Relaxed structures: Pnma CaSnO3(001) on Pnma YFeO3(001)

1 cell of CaSnO3(001) on 1 of YFeO3(001), with [100] along [100]; the film is strained by −1.7% and −4.0% in the plane and +2.3% along its normal. The learned potential PET-MAD placed the film on the substrate, for up to three pairs of terminations. DFT then relaxed up to 6 Å on each side of the interface, with the rest of the substrate held and the rest of the film rigid, and the same atoms of each slab alone.

The interface (14 Ca, 18 Fe, 96 O, 14 Sn and 18 Y atoms), relaxed in r2SCAN+rVV10:
160
Lattice="5.5883 0 0 0 7.5678 0 0 0 56" pbc="T T F"
O 1.863 0.179 6.862
O 1.863 3.605 6.863
O 0.154 5.675 7.315
Y 2.989 1.895 7.624
Y 2.457 5.678 7.682
Fe 0.194 3.8 7.757
Fe 0.194 7.552 7.759
O 5.286 1.894 7.928
O 3.95 4.162 8.688
O 3.953 7.188 8.688
O 1.101 4.125 9.423
O 1.102 7.222 9.424
O 2.586 1.892 9.76
Y 5.206 5.674 10.145
Fe 2.824 3.789 10.313
Fe 2.825 7.564 10.312
Y 0.389 1.892 10.42
O 3.023 5.676 10.853
O 4.485 0.44 11.338
O 4.484 3.344 11.339
O 1.701 0.429 11.914
O 1.701 3.355 11.914
O 0.217 5.676 12.342
Y 3.186 1.892 12.824
Fe 0 0 12.923
Fe 0 3.784 12.923
Y 2.402 5.676 13.022
O 5.371 1.892 13.505
O 3.887 4.213 13.932
O 3.887 7.139 13.932
O 1.093 4.213 14.541
O 1.093 7.139 14.541
O 2.577 1.892 14.968
Fe 2.794 0 15.55
Fe 2.794 3.784 15.55
Y 5.196 5.676 15.451
Y 0.392 1.892 15.649
O 3.011 5.676 16.131
O 4.496 0.429 16.559
O 4.496 3.355 16.559
O 1.701 0.429 17.167
O 1.701 3.355 17.167
O 0.217 5.676 17.595
Y 3.186 1.892 18.077
Fe 0 0 18.177
Fe 0 3.784 18.177
Y 2.402 5.676 18.276
O 5.371 1.892 18.758
O 3.887 4.213 19.186
O 3.887 7.139 19.186
O 1.093 4.213 19.794
O 1.093 7.139 19.794
O 2.577 1.892 20.222
Y 5.196 5.676 20.704
Fe 2.794 0 20.803
Fe 2.794 3.784 20.803
Y 0.392 1.892 20.902
O 3.011 5.676 21.384
O 4.496 0.429 21.812
O 4.496 3.355 21.812
O 1.701 0.429 22.42
O 1.701 3.355 22.42
O 0.217 5.676 22.848
Y 3.186 1.892 23.331
Fe 0 0 23.43
Fe 0 3.784 23.43
Y 2.402 5.676 23.529
O 5.371 1.892 24.011
O 3.882 4.209 24.425
O 3.882 7.142 24.425
O 1.087 4.215 25.041
O 1.087 7.136 25.041
O 2.573 1.891 25.476
Fe 2.788 3.784 26.031
Y 5.194 5.675 25.96
Fe 2.788 7.566 26.031
Y 0.384 1.891 26.166
O 3.001 5.675 26.601
O 4.491 0.407 27.05
O 4.491 3.374 27.05
O 1.702 0.414 27.656
O 1.702 3.366 27.656
O 0.206 5.674 28.103
Y 3.197 1.89 28.521
Fe 0.011 0.004 28.697
Fe 0.011 3.775 28.697
Y 2.407 5.673 28.728
O 5.368 1.89 29.166
O 3.859 4.178 29.702
O 3.859 7.168 29.702
O 1.131 4.223 30.287
O 1.131 7.123 30.287
O 2.584 1.889 30.717
Ca 5.274 5.673 31.271
Ca 0.262 1.889 31.382
Sn 2.776 3.782 31.424
Sn 2.776 7.563 31.423
O 3.037 5.672 32.047
O 4.456 0.433 32.503
O 4.456 3.344 32.503
O 1.658 0.436 33.076
O 1.658 3.34 33.076
O 0.226 5.672 33.54
Ca 3.074 1.888 34.146
Sn 5.576 3.78 34.179
Sn 5.576 7.565 34.179
Ca 2.494 5.672 34.272
O 5.349 1.888 34.818
O 3.914 4.197 35.313
O 3.914 7.147 35.314
O 1.117 4.193 35.864
O 1.117 7.151 35.863
O 2.56 1.889 36.37
Ca 5.295 5.672 36.932
Sn 2.784 3.78 36.995
Sn 2.784 7.564 36.995
Ca 0.272 1.889 37.057
O 3.008 5.672 37.62
O 4.45 0.411 38.127
O 4.45 3.366 38.127
O 1.656 0.411 38.681
O 1.656 3.365 38.68
O 0.214 5.672 39.187
Ca 3.067 1.888 39.75
Sn 5.578 3.781 39.812
Sn 5.579 7.564 39.812
Ca 2.502 5.672 39.875
O 5.354 1.888 40.436
O 3.912 4.194 40.944
O 3.911 7.151 40.943
O 1.117 4.193 41.499
O 1.117 7.151 41.498
O 2.56 1.889 42.005
Sn 2.784 3.78 42.63
Ca 5.295 5.672 42.567
Sn 2.784 7.564 42.63
Ca 0.272 1.889 42.692
O 3.008 5.672 43.255
O 4.45 0.411 43.762
O 4.45 3.366 43.762
O 1.626 0.422 44.302
O 1.626 3.354 44.301
O 0.195 5.672 44.833
Ca 3.022 1.889 45.406
Ca 2.454 5.673 45.436
Sn 5.571 3.781 45.467
Sn 5.571 7.563 45.468
O 5.312 1.888 46.118
O 3.785 4.112 46.399
O 3.786 7.229 46.402
O 1.148 4.152 47.149
O 1.151 7.194 47.15
O 2.403 1.889 48.191
Sn 2.933 3.876 48.203
Sn 2.933 7.469 48.206
Ca 0.091 1.891 48.385
Ca 0.125 5.675 48.689
O 2.413 5.673 49.052
O 4.625 0.064 49.172
O 4.624 3.715 49.169

The strained slab of Pnma CaSnO3(001) alone (14 Ca, 42 O and 14 Sn atoms), relaxed in r2SCAN+rVV10:
70
Lattice="5.5883 0 0 0 7.5678 0 0 0 32" pbc="T T F"
O 0.947 3.847 6.647
O 0.947 7.499 6.648
O 3.142 1.889 6.777
Ca 5.445 1.889 7.124
Ca 5.472 5.673 7.418
Sn 2.632 0.091 7.613
Sn 2.632 3.687 7.613
O 3.154 5.673 7.632
O 4.411 0.362 8.662
O 4.411 3.415 8.663
O 1.775 0.335 9.411
O 1.774 3.441 9.41
O 0.255 5.672 9.694
Sn 5.582 3.781 10.344
Sn 5.582 7.564 10.344
Ca 3.112 1.889 10.374
Ca 2.541 5.673 10.413
O 5.363 1.889 10.974
O 3.937 4.206 11.507
O 3.938 7.139 11.508
O 1.114 7.151 12.05
O 1.114 4.193 12.051
O 2.557 1.889 12.557
Ca 5.292 5.672 13.119
Ca 0.269 1.889 13.244
Sn 2.78 3.78 13.182
Sn 2.781 7.564 13.182
O 3.004 5.672 13.806
O 4.447 0.411 14.314
O 4.447 3.366 14.314
O 1.653 0.411 14.868
O 1.653 3.365 14.867
O 0.211 5.672 15.374
Ca 3.064 1.889 15.937
Sn 5.575 3.781 15.999
Sn 5.575 7.564 15.999
Ca 2.498 5.672 16.062
O 5.351 1.888 16.623
O 3.909 4.194 17.131
O 3.908 7.151 17.13
O 1.114 4.193 17.686
O 1.114 7.151 17.685
O 2.557 1.889 18.192
Sn 2.78 3.78 18.817
Ca 5.292 5.672 18.754
Sn 2.781 7.564 18.817
Ca 0.269 1.889 18.879
O 3.004 5.672 19.441
O 4.447 0.411 19.949
O 4.447 3.366 19.949
O 1.623 0.423 20.489
O 1.622 3.354 20.488
O 0.192 5.672 21.02
Ca 3.019 1.889 21.592
Ca 2.451 5.673 21.623
Sn 5.568 3.781 21.654
Sn 5.568 7.563 21.655
O 5.309 1.888 22.305
O 3.782 4.113 22.586
O 3.783 7.229 22.589
O 1.145 4.153 23.336
O 1.148 7.194 23.337
O 2.4 1.889 24.378
Sn 2.929 3.877 24.39
Sn 2.93 7.469 24.392
Ca 0.088 1.891 24.572
Ca 0.122 5.675 24.876
O 2.41 5.673 25.239
O 4.622 0.064 25.358
O 4.621 3.715 25.356
